Relaxed structures: Fm-3m CaO(100) on P63/mmc SrIn2P2(0001)

6 cells of CaO(100) on 5 of SrIn2P2(0001), with [01-1] along [1-100]; the film is strained by +5.0% and +1.0% in the plane and −1.2% along its normal. The learned potential PET-MAD placed the film on the substrate, for up to three pairs of terminations. DFT then relaxed up to 6 Å on each side of the interface, with the rest of the substrate held and the rest of the film rigid, and the same atoms of each slab alone.

The interface (48 Ca, 30 In, 48 O, 30 P and 15 Sr atoms), relaxed in r2SCAN+rVV10:
171
Lattice="0 7.1145 0 -10.269 -3.5573 0 0 0 57.6" pbc="T T F"
In -8.216 -2.37 7.158
In -6.162 1.188 7.158
In -2.054 1.188 7.158
In -4.108 4.745 7.158
In 0 4.745 7.158
P -6.161 -1.183 8.37
P -8.215 2.374 8.37
P -4.108 2.375 8.37
P 0 2.374 8.37
P -2.054 5.932 8.37
Sr -8.215 0.002 10.297
Sr -4.107 0.002 10.297
Sr 0 0.002 10.297
Sr -6.161 3.559 10.297
Sr -2.054 3.559 10.297
P -8.215 -2.372 12.28
P -6.161 1.186 12.28
P -2.054 1.186 12.28
P -4.108 4.743 12.28
P 0 4.743 12.28
In -6.161 -1.186 13.415
In -8.215 2.371 13.415
In -4.108 2.372 13.415
In 0 2.372 13.415
In -2.054 5.929 13.415
In -6.161 -1.186 16.194
In -8.215 2.371 16.194
In -4.108 2.372 16.194
In 0 2.372 16.194
In -2.054 5.929 16.194
P -8.215 -2.372 17.328
P -6.161 1.186 17.328
P -2.054 1.186 17.328
P -4.108 4.743 17.328
P 0 4.743 17.328
Sr -8.215 0 19.274
Sr -4.108 0 19.274
Sr 0 0 19.274
Sr -6.161 3.557 19.274
Sr -2.054 3.557 19.274
P -6.161 -1.186 21.22
P -8.215 2.371 21.22
P -4.108 2.372 21.22
P 0 2.372 21.22
P -2.054 5.929 21.22
In -8.215 -2.372 22.355
In -6.161 1.186 22.355
In -2.054 1.186 22.355
In -4.108 4.743 22.355
In 0 4.743 22.355
In -8.215 -2.372 25.134
In -6.161 1.186 25.134
In -2.054 1.186 25.134
In -4.108 4.743 25.134
In 0 4.743 25.134
P -6.161 -1.186 26.268
P -8.215 2.371 26.268
P -4.108 2.372 26.268
P 0 2.372 26.268
P -2.054 5.929 26.268
Sr -8.265 -0.002 28.15
Sr -4.058 -0.003 28.15
Sr -6.161 3.626 28.164
Sr -10.235 3.526 28.28
Sr -2.088 3.526 28.28
P -6.161 1.211 29.672
P -8.142 -2.34 30.236
P -4.18 4.775 30.239
P -1.934 1.2 30.442
P -0.118 4.757 30.442
In -6.162 -0.89 31.254
In -8.004 2.277 31.301
In -4.318 2.278 31.301
In -10.055 -1.157 31.384
In -2.266 5.958 31.384
O -9.686 -1.11 33.613
O -2.635 6.004 33.613
Ca -7.855 4.145 33.92
Ca -4.466 4.145 33.92
Ca -1.057 0.709 33.978
Ca -7.82 0.765 33.993
Ca -4.501 0.765 33.993
Ca -0.995 4.266 33.977
O -6.16 -1.105 34.053
O -9.664 2.514 34.153
O -6.16 2.475 34.228
O -2.657 2.514 34.153
Ca -6.16 -1.101 36.332
O -7.908 0.652 36.342
O -4.412 0.652 36.342
O -1.036 0.702 36.331
O -7.906 4.294 36.335
O -4.414 4.294 36.335
O -1.015 4.259 36.331
Ca -9.577 -1.091 36.359
Ca -9.587 2.484 36.358
Ca -6.16 2.49 36.398
Ca -2.733 2.485 36.358
Ca -2.743 6.024 36.359
O -9.583 -1.081 38.706
O -6.16 -1.081 38.706
Ca -7.872 0.698 38.706
Ca -4.449 0.698 38.706
Ca -1.026 0.698 38.706
O -9.583 2.476 38.706
O -6.16 2.476 38.706
O -2.737 2.476 38.706
Ca -7.872 4.255 38.706
Ca -4.449 4.255 38.706
Ca -1.026 4.255 38.706
O -2.737 6.034 38.706
Ca -9.583 -1.081 41.074
Ca -6.16 -1.081 41.074
O -7.872 0.698 41.074
O -4.449 0.698 41.074
O -1.026 0.698 41.074
Ca -9.583 2.476 41.074
Ca -6.16 2.476 41.074
Ca -2.737 2.476 41.074
O -7.872 4.255 41.074
O -4.449 4.255 41.074
O -1.026 4.255 41.074
Ca -2.737 6.034 41.074
O -9.583 -1.081 43.442
O -6.16 -1.081 43.442
Ca -7.872 0.698 43.442
Ca -4.449 0.698 43.442
Ca -1.026 0.698 43.442
O -9.583 2.476 43.442
O -6.16 2.476 43.442
O -2.737 2.476 43.442
Ca -7.872 4.255 43.442
Ca -4.449 4.255 43.442
Ca -1.026 4.255 43.442
O -2.737 6.034 43.442
Ca -9.583 -1.081 45.809
Ca -6.16 -1.081 45.809
O -7.872 0.698 45.809
O -4.449 0.698 45.809
O -1.026 0.698 45.809
Ca -9.583 2.476 45.809
Ca -6.16 2.476 45.809
Ca -2.737 2.476 45.809
O -7.872 4.255 45.809
O -4.449 4.255 45.809
O -1.026 4.255 45.809
Ca -2.737 6.034 45.809
O -9.586 -1.082 48.166
O -6.163 -1.082 48.166
Ca -7.869 0.698 48.172
Ca -4.446 0.698 48.172
Ca -1.023 0.698 48.172
O -9.586 2.475 48.166
O -6.163 2.475 48.166
O -2.74 2.475 48.166
Ca -7.869 4.255 48.172
Ca -4.446 4.255 48.172
Ca -1.023 4.255 48.172
O -2.74 6.032 48.166
Ca -9.583 -1.083 50.494
Ca -6.16 -1.083 50.494
O -7.873 0.693 50.472
O -4.45 0.694 50.472
O -1.027 0.694 50.472
Ca -9.583 2.474 50.494
Ca -6.16 2.474 50.494
Ca -2.737 2.474 50.494
O -7.873 4.251 50.472
O -4.45 4.251 50.472
O -1.027 4.251 50.472
Ca -2.737 6.031 50.494

The strained slab of Fm-3m CaO(100) alone (48 Ca and 48 O atoms), relaxed in r2SCAN+rVV10:
96
Lattice="0 7.1145 0 -10.269 -3.5573 0 0 0 30.24" pbc="T T F"
O -9.581 -1.045 6.909
O -6.158 -1.045 6.909
Ca -7.868 0.734 6.893
Ca -4.445 0.733 6.893
Ca -1.022 0.734 6.893
O -9.581 2.512 6.909
O -6.158 2.512 6.909
O -2.735 2.512 6.909
Ca -7.868 4.291 6.893
Ca -4.445 4.291 6.893
Ca -1.022 4.291 6.893
O -2.735 6.069 6.909
Ca -9.58 -1.045 9.214
Ca -6.157 -1.045 9.214
O -7.869 0.734 9.203
O -4.446 0.734 9.203
O -1.023 0.734 9.203
Ca -9.58 2.512 9.214
Ca -6.157 2.512 9.214
Ca -2.734 2.512 9.214
O -7.869 4.291 9.203
O -4.446 4.291 9.203
O -1.023 4.291 9.203
Ca -2.734 6.069 9.214
O -9.58 -1.044 11.569
O -6.157 -1.044 11.569
Ca -7.869 0.734 11.569
Ca -4.446 0.734 11.569
Ca -1.023 0.734 11.569
O -9.58 2.513 11.569
O -6.157 2.513 11.569
O -2.734 2.513 11.569
Ca -7.869 4.292 11.569
Ca -4.446 4.292 11.569
Ca -1.023 4.292 11.569
O -2.734 6.07 11.569
Ca -9.58 -1.044 13.937
Ca -6.157 -1.044 13.937
O -7.869 0.734 13.937
O -4.446 0.734 13.937
O -1.023 0.734 13.937
Ca -9.58 2.513 13.937
Ca -6.157 2.513 13.937
Ca -2.734 2.513 13.937
O -7.869 4.292 13.937
O -4.446 4.292 13.937
O -1.023 4.292 13.937
Ca -2.734 6.07 13.937
O -9.58 -1.044 16.305
O -6.157 -1.044 16.305
Ca -7.869 0.734 16.305
Ca -4.446 0.734 16.305
Ca -1.023 0.734 16.305
O -9.58 2.513 16.305
O -6.157 2.513 16.305
O -2.734 2.513 16.305
Ca -7.869 4.292 16.305
Ca -4.446 4.292 16.305
Ca -1.023 4.292 16.305
O -2.734 6.07 16.305
Ca -9.58 -1.044 18.672
Ca -6.157 -1.044 18.672
O -7.869 0.734 18.672
O -4.446 0.734 18.672
O -1.023 0.734 18.672
Ca -9.58 2.513 18.672
Ca -6.157 2.513 18.672
Ca -2.734 2.513 18.672
O -7.869 4.292 18.672
O -4.446 4.292 18.672
O -1.023 4.292 18.672
Ca -2.734 6.07 18.672
O -9.583 -1.046 21.029
O -6.16 -1.046 21.029
Ca -7.866 0.735 21.034
Ca -4.443 0.734 21.034
Ca -1.02 0.735 21.034
O -9.583 2.512 21.029
O -6.16 2.512 21.029
O -2.737 2.512 21.029
Ca -7.866 4.292 21.034
Ca -4.443 4.292 21.034
Ca -1.02 4.292 21.034
O -2.737 6.069 21.029
O -7.87 0.73 23.335
O -4.447 0.73 23.335
O -1.024 0.73 23.335
O -7.87 4.288 23.335
O -4.447 4.288 23.335
O -1.024 4.288 23.335
Ca -9.58 -1.047 23.357
Ca -6.157 -1.047 23.357
Ca -9.58 2.511 23.357
Ca -6.157 2.511 23.357
Ca -2.734 2.511 23.357
Ca -2.734 6.068 23.357
